Relaxed surfaces of SnPbF8 (I-4m2)

Miller indices refer to the conventional cell with roughly a = 6.5 Å, c = 5.8 Å. A slab's termination, or an adsorbate's site, needn't be the most stable one. Unless it was free, the lattice is the bulk crystal's, which may come from another functional.

A (112) slab (40 F, 5 Pb and 5 Sn atoms), relaxed in r2SCAN+rVV10:
50
Lattice="5.4299 0 0 0 9.1815 0 0 0 26.4401" pbc="T T F"
F 1.607 0.751 7.225
F 4.172 1.469 7.261
F 1.47 3.612 7.39
F 4.097 7.906 7.472
Sn 3.158 0.044 8.42
Pb 0.459 2.257 8.384
F 4.335 3.678 8.799
F 1.619 7.906 8.779
F 4.928 0.768 9.451
F 2.265 1.467 9.476
F 2.864 5.42 9.601
F 0.082 5.988 9.61
F 3.42 8.291 10.311
F 0.639 3.241 10.395
Sn 4.605 4.591 10.712
Pb 1.891 6.883 10.724
F 3.217 3.224 11.152
F 0.461 8.315 11.24
F 0.857 5.456 11.834
F 3.654 5.956 11.822
F 4.474 0.854 12.114
F 1.686 1.367 12.118
F 4.913 3.745 12.755
F 2.174 7.799 12.815
Pb 3.48 2.311 13.22
Sn 0.765 9.162 13.22
F 4.785 7.799 13.625
F 2.046 3.745 13.685
F 2.485 0.854 14.326
F 5.273 1.367 14.322
F 0.673 5.456 14.606
F 3.305 5.956 14.619
F 1.068 8.315 15.2
F 3.742 3.224 15.288
Sn 2.354 4.591 15.728
Pb 5.068 6.883 15.716
F 0.89 3.241 16.045
F 3.539 8.291 16.129
F 4.095 5.42 16.84
F 1.447 5.988 16.831
F 2.031 0.768 16.989
F 4.694 1.467 16.965
F 2.624 3.678 17.641
F 5.34 7.906 17.662
Sn 3.801 0.044 18.021
Pb 1.07 2.257 18.056
F 0.06 3.612 19.05
F 2.862 7.906 18.968
F 5.352 0.751 19.215
F 2.787 1.469 19.179

A (101) slab (24 F, 3 Pb and 3 Sn atoms), relaxed in r2SCAN+rVV10 with the first 10 atoms held:
30
Lattice="5.4299 0 0 -1.5486 5.2044 0 0 0 26.1965" pbc="T T F"
F -0.935 4.747 11.535
F 2.943 1.854 11.934
F 0.15 2.321 12.188
F 1.699 4.398 12.188
Sn 4.646 0.585 12.511
Pb 1.931 2.609 13.592
F 0.918 0.812 13.887
F 3.365 4.093 13.887
F 3.711 1.282 14.134
F 0.497 3.679 14.661
F 2.495 2.189 6.856
F -0.087 4.114 7.572
F 0.067 1.535 7.958
F 2.429 4.703 7.958
Sn 1.539 2.902 8.309
Pb -1.186 4.934 9.222
F 1.853 1.168 9.538
F 3.291 3.095 9.538
F 0.573 3.622 9.872
F 4.383 0.781 10.355
F 2.164 2.435 15.844
F -0.93 4.743 16.231
F 3.204 0.024 16.521
F 4.772 2.126 16.521
Sn 0.792 3.459 16.879
Pb 5.014 0.31 17.823
F 1.086 1.764 18.164
F 2.5 3.66 18.164
F -0.196 4.195 18.481
F 3.998 1.068 19.326

A (100) slab (32 F, 4 Pb and 4 Sn atoms), relaxed in r2SCAN+rVV10:
40
Lattice="5.7996 0 0 0 6.4923 0 0 0 28.2515" pbc="T T F"
F 4.55 0 7.378
F 2.75 3.246 7.515
Pb 4.221 0 9.313
F 4.772 2.053 9.342
F 4.772 4.439 9.342
F 2.449 1.294 9.386
Sn 3.045 3.246 9.371
F 2.449 5.198 9.386
F 1.125 3.246 10.381
F 0.382 0 10.498
F 3.352 3.246 11.335
F 3.946 0 11.373
Sn 0.008 0 12.473
F 1.836 1.201 12.457
F 5.361 1.953 12.475
Pb 1.424 3.246 12.482
F 5.361 4.539 12.475
F 1.836 5.291 12.457
F 3.932 0 13.738
F 3.33 3.246 13.843
F 0.43 0 14.408
F 1.032 3.246 14.514
Pb 4.324 0 15.77
F 2.461 1.293 15.777
F 4.735 2.045 15.795
Sn 2.908 3.246 15.779
F 4.735 4.447 15.795
F 2.461 5.199 15.777
F 0.452 0 16.917
F 1.046 3.246 16.879
F 3.282 3.246 17.754
F 4.025 0 17.87
Sn 0.145 0 18.881
F 1.872 1.193 18.909
F 5.349 1.952 18.866
Pb 1.321 3.246 18.939
F 5.349 4.541 18.866
F 1.872 5.299 18.909
F 5.65 0 20.737
F 1.65 3.246 20.873

A (301) slab (48 F, 6 Pb and 6 Sn atoms), relaxed in r2SCAN+rVV10 with the first 28 atoms held:
60
Lattice="6.4923 0 0 -3.2461 9.2853 0 0 0 28.5199" pbc="T T F"
Pb 0 4.763 11.42
F 3.246 8.269 11.392
F 2.047 4.393 11.558
F 4.446 4.393 11.558
F 1.295 1.094 12.789
F 5.197 1.094 12.789
Sn 3.246 0.688 12.941
F 3.246 6.397 12.893
F 0 5.848 13.2
F 0 3.451 13.293
F 3.246 2.836 13.42
Pb 3.246 8.615 13.448
F -1.2 8.245 13.586
F 1.2 8.245 13.586
F 1.951 4.946 14.817
F 4.542 4.946 14.817
F 3.246 0.963 14.92
Sn 0 4.539 14.969
F 0 0.415 15.227
F 3.246 7.303 15.32
F 0 6.687 15.447
Pb 3.246 3.181 15.475
F 1.2 2.811 15.614
F 5.293 2.811 15.614
F -1.295 8.798 16.844
F 1.295 8.798 16.844
F 0 4.815 16.948
Sn 3.246 8.391 16.996
F 0 1.871 7.179
F 3.246 0.124 7.695
F 1.954 2.802 8.885
F 4.539 2.802 8.885
Sn 0 2.23 9.021
F 3.246 5.686 9.13
F 0 4.386 9.329
Pb 3.246 1.097 9.4
F 1.192 0.583 9.579
F 5.301 0.583 9.579
F -1.281 6.55 10.831
F 1.281 6.55 10.831
F 0 2.581 10.978
Sn 3.246 6.078 10.966
F 3.246 2.048 11.233
F 0 8.938 11.22
F 3.246 1.774 17.234
F 3.246 4.188 17.346
F 0 1.221 17.424
Pb 0 7.07 17.471
F -2.062 6.648 17.595
F 2.062 6.648 17.595
F 1.296 3.28 18.778
F 5.196 3.28 18.778
Sn 3.246 2.718 18.973
F 3.246 8.67 18.998
F 0 7.493 19.392
Pb 0 1.628 19.454
F 2.055 1.09 19.572
F 4.438 1.09 19.572
F 3.246 3.612 20.628
F 0 2.01 21.378

A (101) slab (40 F, 5 Pb and 5 Sn atoms), relaxed in r2SCAN+rVV10 with the first 20 atoms held:
50
Lattice="5.4299 0 0 -1.5486 5.2044 0 0 0 34.8468" pbc="T T F"
Pb 1.931 2.609 13.592
F 0.918 0.812 13.887
F 3.365 4.093 13.887
F 3.711 1.282 14.134
F 0.497 3.679 14.661
F 2.163 2.437 15.86
F -0.938 4.749 16.26
F 3.248 0.011 16.513
F 4.797 2.088 16.513
Sn 0.765 3.479 16.836
Pb 5.028 0.3 17.918
F 1.033 1.783 18.212
F 2.467 3.706 18.212
F -0.17 4.176 18.46
F 3.594 1.369 18.986
F 5.26 0.127 20.186
F 2.159 2.439 20.585
F -0.634 2.906 20.838
F 0.915 4.983 20.838
Sn 3.862 1.169 21.162
F 2.474 2.204 6.845
F -0.108 4.13 7.56
F 0.044 1.552 7.945
F 2.406 4.719 7.945
Sn 1.519 2.917 8.298
Pb -1.209 4.951 9.205
F 1.832 1.182 9.525
F 3.271 3.111 9.525
F 0.554 3.636 9.861
F 4.366 0.793 10.351
F -0.948 4.757 11.511
F 2.935 1.861 11.932
F 0.146 2.325 12.193
F 1.694 4.401 12.193
Sn 4.649 0.582 12.512
Pb 1.144 3.196 22.241
F 0.138 1.393 22.534
F 2.586 4.675 22.534
F 2.933 1.862 22.786
F -0.271 4.252 23.337
F 1.399 3.006 24.498
F 5.284 0.109 24.895
F 2.44 0.593 25.188
F 4.009 2.696 25.188
Sn 0.034 4.024 25.548
Pb 4.253 0.878 26.486
F 0.328 2.329 26.827
F 1.742 4.225 26.827
F -0.955 4.762 27.145
F 3.241 1.632 27.994
